Relaxed surfaces of B2Pt9Au6 (P31m)

Miller indices refer to the conventional cell with roughly a = 4.9 Å, c = 12.5 Å. A slab's termination, or an adsorbate's site, needn't be the most stable one. Unless it was free, the lattice is the bulk crystal's, which may come from another functional.

A (0001) slab (6 Au, 2 B and 9 Pt atoms), relaxed in RPBE with the first 8 atoms held:
17
Lattice="4.9662 0 0 -2.4831 4.3009 0 0 0 24.3608" pbc="T T F"
Au 3.318 0 5.845
Au 0.824 1.427 5.845
Au -1.659 2.874 5.845
Pt 1.653 0 8.344
Pt -0.827 1.432 8.344
Pt 1.656 2.869 8.344
B 2.483 1.434 9.765
B 0 2.867 9.765
Pt 1.657 0 11.192
Pt -0.828 1.435 11.192
Pt 1.655 2.866 11.192
Pt 3.302 0 13.575
Pt 0.832 1.441 13.575
Pt -1.651 2.86 13.575
Au 0 0 15.98
Au 2.483 1.434 16.042
Au 0 2.867 16.042

A (0001) slab with C added as an adsorbate (18 Au, 6 B, 1 C and 27 Pt atoms), relaxed in RPBE with the first 27 atoms held:
52
Lattice="0 8.6017 0 -7.4493 4.3009 0 0 0 24.3608" pbc="T T F"
Au -2.483 1.434 5.818
Au -4.966 2.867 5.818
Au 0 2.867 5.818
Au -4.966 5.734 5.818
Au 0 5.734 5.818
Au -2.483 7.168 5.818
Au 0 0 5.876
Au -2.483 4.301 5.876
Au -4.966 8.602 5.876
Pt -1.651 2.86 8.283
Pt -4.147 4.301 8.283
Pt -6.618 5.741 8.283
Pt -1.651 5.741 8.283
Pt -4.134 7.161 8.283
Pt -6.63 8.602 8.283
Pt -1.663 8.602 8.283
Pt -4.134 10.042 8.283
Pt -6.618 11.462 8.283
Pt -0.83 1.438 10.664
Pt -3.313 2.863 10.664
Pt -5.789 4.301 10.664
Pt -0.823 4.301 10.664
Pt -3.313 5.738 10.664
Pt -5.796 7.164 10.664
Pt -0.83 7.164 10.664
Pt -3.306 8.602 10.664
Pt -5.796 10.039 10.664
B -2.478 1.442 12.103
B -4.962 2.876 12.103
B -0.009 2.867 12.103
B -4.962 5.726 12.103
B -0.009 5.735 12.103
B -2.478 7.16 12.103
Pt -0.833 1.442 13.538
Pt -3.307 2.874 13.523
Pt -5.784 4.301 13.538
Pt -0.835 4.301 13.523
Pt -3.307 5.728 13.523
Pt -5.796 7.164 13.51
Pt -0.833 7.16 13.538
Pt -3.307 8.602 13.509
Pt -5.796 10.039 13.51
Au -6.628 5.724 16.022
Au -4.152 7.192 15.977
Au -6.594 8.602 15.977
Au -1.643 8.602 16.022
Au -4.152 10.011 15.977
Au -6.628 11.48 16.022
Au -1.606 2.781 16.085
Au -4.238 4.301 16.084
Au -1.606 5.82 16.085
C -2.483 4.301 17.057

A (0001) slab with C added as an adsorbate (18 Au, 6 B, 1 C and 27 Pt atoms), relaxed in RPBE with the first 24 atoms held:
52
Lattice="0 8.6017 0 -7.4493 4.3009 0 0 0 24.3608" pbc="T T F"
Au -1.659 2.874 5.845
Au -4.131 4.301 5.845
Au -6.625 5.728 5.845
Au -1.659 5.728 5.845
Au -4.142 7.175 5.845
Au -6.614 8.602 5.845
Au -1.648 8.602 5.845
Au -4.142 10.029 5.845
Au -6.625 11.476 5.845
Pt -0.827 1.432 8.344
Pt -3.31 2.869 8.344
Pt -5.796 4.301 8.344
Pt -0.83 4.301 8.344
Pt -3.31 5.733 8.344
Pt -5.793 7.17 8.344
Pt -0.827 7.17 8.344
Pt -3.313 8.602 8.344
Pt -5.793 10.033 8.344
B -2.483 1.434 9.765
B -4.966 2.867 9.765
B 0 2.867 9.765
B -4.966 5.734 9.765
B 0 5.734 9.765
B -2.483 7.168 9.765
Pt -0.829 1.439 11.207
Pt -3.312 2.866 11.188
Pt -5.789 4.302 11.207
Pt -0.826 4.304 11.204
Pt -3.309 5.738 11.204
Pt -5.795 7.167 11.2
Pt -0.826 7.171 11.215
Pt -3.302 8.599 11.205
Pt -5.8 10.042 11.205
Pt -1.669 2.857 13.58
Pt -4.14 4.284 13.58
Pt -6.624 5.73 13.578
Pt -1.656 5.734 13.61
Pt -4.13 7.154 13.582
Pt -6.638 8.602 13.582
Pt -1.673 8.601 13.615
Pt -4.137 10.037 13.579
Pt -6.613 11.453 13.615
Au -2.448 4.362 16.038
Au -4.984 5.74 16.014
Au -7.435 7.155 16.014
Au -4.981 8.577 15.954
Au -0.009 8.585 15.997
Au -0.008 5.729 16.08
Au -2.484 7.159 16.08
Au -2.452 9.949 16.156
Au -5.056 11.453 16.156
C -3.29 2.904 17.124

A (0001) slab with CH3 added as an adsorbate (18 Au, 6 B, 1 C, 3 H and 27 Pt atoms), relaxed in RPBE with the first 24 atoms held:
55
Lattice="0 8.6017 0 -7.4493 4.3009 0 0 0 24.3608" pbc="T T F"
Au -1.659 2.874 5.845
Au -4.131 4.301 5.845
Au -6.625 5.728 5.845
Au -1.659 5.728 5.845
Au -4.142 7.175 5.845
Au -6.614 8.602 5.845
Au -1.648 8.602 5.845
Au -4.142 10.029 5.845
Au -6.625 11.476 5.845
Pt -0.827 1.432 8.344
Pt -3.31 2.869 8.344
Pt -5.796 4.301 8.344
Pt -0.83 4.301 8.344
Pt -3.31 5.733 8.344
Pt -5.793 7.17 8.344
Pt -0.827 7.17 8.344
Pt -3.313 8.602 8.344
Pt -5.793 10.033 8.344
B -2.483 1.434 9.765
B -4.966 2.867 9.765
B 0 2.867 9.765
B -4.966 5.734 9.765
B 0 5.734 9.765
B -2.483 7.168 9.765
Pt -0.827 1.432 11.202
Pt -3.312 2.866 11.211
Pt -5.796 4.301 11.202
Pt -0.826 4.301 11.211
Pt -3.312 5.737 11.211
Pt -5.794 7.169 11.197
Pt -0.827 7.17 11.202
Pt -3.312 8.602 11.197
Pt -5.793 10.035 11.197
Pt -1.667 2.886 13.621
Pt -4.116 4.301 13.621
Pt -6.618 5.741 13.576
Pt -1.667 5.715 13.621
Pt -4.133 7.158 13.583
Pt -6.633 8.602 13.583
Pt -1.663 8.602 13.576
Pt -4.133 10.045 13.583
Pt -6.618 11.462 13.576
Au 0 0 15.986
Au -4.976 5.74 16.027
Au -7.439 7.162 16.026
Au -2.483 7.18 16.027
Au -4.966 8.602 15.986
Au -7.439 10.041 16.027
Au -2.483 10.024 16.026
Au -4.976 11.463 16.027
Au -2.483 4.301 16.276
C -2.483 4.3 18.413
H -1.961 3.397 18.739
H -3.526 4.3 18.74
H -1.961 5.204 18.74

A (0001) slab with CH3 added as an adsorbate (18 Au, 6 B, 1 C, 3 H and 27 Pt atoms), relaxed in RPBE with the first 27 atoms held:
55
Lattice="0 8.6017 0 -7.4493 4.3009 0 0 0 24.3608" pbc="T T F"
Au -2.483 1.434 5.818
Au -4.966 2.867 5.818
Au 0 2.867 5.818
Au -4.966 5.734 5.818
Au 0 5.734 5.818
Au -2.483 7.168 5.818
Au 0 0 5.876
Au -2.483 4.301 5.876
Au -4.966 8.602 5.876
Pt -1.651 2.86 8.283
Pt -4.147 4.301 8.283
Pt -6.618 5.741 8.283
Pt -1.651 5.741 8.283
Pt -4.134 7.161 8.283
Pt -6.63 8.602 8.283
Pt -1.663 8.602 8.283
Pt -4.134 10.042 8.283
Pt -6.618 11.462 8.283
Pt -0.83 1.438 10.664
Pt -3.313 2.863 10.664
Pt -5.789 4.301 10.664
Pt -0.823 4.301 10.664
Pt -3.313 5.738 10.664
Pt -5.796 7.164 10.664
Pt -0.83 7.164 10.664
Pt -3.306 8.602 10.664
Pt -5.796 10.039 10.664
B -2.489 1.442 12.107
B -4.965 2.891 12.116
B -0.001 2.87 12.101
B -4.965 5.711 12.115
B -0.001 5.731 12.101
B -2.489 7.16 12.107
Pt -0.834 1.434 13.511
Pt -3.323 2.879 13.537
Pt -0.842 4.301 13.511
Pt -3.323 5.723 13.537
Pt -5.8 7.154 13.512
Pt -0.834 7.168 13.511
Pt -3.328 8.602 13.506
Pt -5.799 10.05 13.512
Pt -5.769 4.301 13.576
Au -1.719 2.883 15.981
Au -6.696 5.735 16
Au -1.719 5.718 15.981
Au -4.196 7.177 15.98
Au -6.666 8.601 16.007
Au -1.706 8.601 15.999
Au -4.196 10.026 15.981
Au -6.696 11.468 15.999
Au -4.23 4.301 16.385
C -4.209 4.301 18.521
H -3.64 3.424 18.841
H -3.727 5.229 18.841
H -5.246 4.251 18.862
